Relaxed surfaces of OsWRe16As42 (Cm)

Miller indices refer to the conventional cell with roughly a = 21.5 Å, b = 12.4 Å, c = 7.6 Å, beta = 90.0°. A slab's termination, or an adsorbate's site, needn't be the most stable one. Unless it was free, the lattice is the bulk crystal's, which may come from another functional.

A (110) slab (42 As, 1 Os, 16 Re and 1 W atoms), relaxed in r2SCAN+rVV10 with the first 24 atoms held:
60
Lattice="7.5894 0 0 -0.1724 12.4068 0 0 0 25.5748" pbc="T T F"
As 3.558 9.302 10.949
As 3.667 3.097 10.955
As 2.343 6.201 10.962
As 4.89 6.187 10.971
As 6.224 1.539 11.863
As 6.075 10.843 11.879
Re 0.548 12.396 12.124
As 3.272 0.003 12.154
As 0.698 4.134 12.158
Re 5.753 4.104 12.175
As 0.615 8.251 12.169
Re 5.643 8.318 12.152
Re 3.984 10.322 13.242
W 4.143 2.115 13.325
As 1.577 2.047 13.364
Re 1.567 6.195 13.396
As 6.592 6.215 13.363
As 1.427 10.354 13.394
As 3.667 4.659 13.656
As 3.604 7.771 13.65
As 6.224 3.095 14.554
As 5.998 9.269 14.571
As 4.752 12.39 14.557
As 7.312 12.389 14.558
As 1.664 3.403 7.263
As 2.626 12.335 7.449
As 3.577 4.52 8.187
As 3.495 7.872 8.325
As 5.73 1.908 8.579
As 0.43 6.236 8.623
As 5.605 10.504 8.572
Re 3.292 2.03 8.716
Re 5.431 6.229 8.653
Re 3.17 10.339 8.74
As 6.522 8.301 9.632
As 6.591 4.142 9.67
Re 1.591 4.07 9.78
Re 1.497 8.316 9.809
As 3.963 12.393 9.857
Re 6.477 12.391 9.859
As 1.135 1.537 10.01
As 0.989 10.825 9.979
As 1.155 4.656 15.502
As 1.105 7.764 15.556
Re 0.677 2.117 15.737
Re 3.216 6.213 15.664
As 5.692 6.186 15.652
Re 0.529 10.244 15.721
As 3.264 2.055 15.867
As 3.127 10.277 15.868
Os 6.453 8.237 16.713
Re 6.568 4.168 16.782
As 1.635 12.339 16.904
Re 4.22 12.341 16.866
As 4.108 4.276 16.971
As 3.982 8.093 17.069
As 6.125 10.691 17.192
As 6.265 1.667 17.318
As 6.981 6.266 18.043
As 0.589 2.788 18.248
